Crystal record: Ba2HfS2Te2 (I4/mmm)

Ba2HfS2Te2 was derived from Ba2ZrS2Te2 (I4/mmm; itself a constructed crystal) by replacing Zr by Hf.

How was it computed?
r2SCAN: meta-GGA DFT (VASP), gave the structure
HSE06: hybrid DFT (VASP), at the r2SCAN geometry

Computing times, on virtual CPUs of a shared Intel Xeon server
Method | k-points | One run
r2SCAN (VASP) | 8×8×8 | not given
r2SCAN (GPAW) | 8×8×8 | 10 min on 8 CPUs
r2SCAN-L (VASP) | 8×8×8 | not given
mBJ (VASP) | 8×8×8 | not given
Hartree-Fock (VASP) | 4×4×4 | not given
HSE06 (VASP) | 8×8×8 | not given
One run is the wall time to compute the 7-atom cell from scratch, at fixed geometry with those k-points, plus any analysis of its bands, orbitals and charges, which differs between methods. HSE06 (VASP) takes its exact exchange from every second k-point along each axis.

Spin-orbit coupling is left out of the gap, though the crystal holds Te. The formation energy's elemental references include the S8 molecule. A mobility here is the drift mobility that phonons alone allow, with no impurities, defects or alloy disorder; a Hall mobility can be 0.6 to 2 times that. It is from the Boltzmann equation at the r2SCAN geometry, with bands fitted to a separate HSE06 run and spin–orbit coupling added. The phonons and couplings are PBEsol's, as the program for them takes no meta-GGA. The phonons are adjusted to match the speeds of sound and zone-centre vibrations of r2SCAN (VASP), and PBEsol's permittivity is lowered by a rule tuned to measured ones. In tests with r2SCAN the mobility was 0.7 to 1.2 times the highest measured one for the purest crystals (Si, Ge, GaAs and InP). Across 33 crystals this ratio was typically 1.3, as it was with PBEsol, and between 0.8 and 5 in four cases out of five. A change of under about 10% can be numerical.

Where are the atoms?
{"space_group": "I4/mmm (No. 139)", "abc_angstrom": [5.01, 5.01, 17.518], "angles": [90, 90, 90], "sites": [["S", "4c", 0, 0.5, 0], ["Hf", "2a", 0, 0, 0], ["Te", "4e", 0, 0, 0.1665], ["Ba", "4e", 0, 0, 0.3688]]}

What is known of its stability?
At 0 K, r2SCAN finds no imaginary vibration at the zone centre.

What does the calculation predict?
Band gap (eV): r2SCAN gives 0.52, HSE06 gives 0.84
Formation energy (eV/atom): r2SCAN gives −2.031
Volume per atom (Å³): r2SCAN gives 31.40
Electron mobility at 300 K (mean over directions), in cm²/(V s): r2SCAN gives 53.5

In r2SCAN the gap is direct; the valence edge is mainly Te p and S p; the conduction edge is mainly Hf d. Hartree-Fock typically makes a semiconductor's gap 5.9 eV too wide. Hartree-Fock in the program VASP disagrees on the band gap, giving 6.12 eV. PBEsol in the program Quantum ESPRESSO disagrees on the band gap, giving 0.03 eV.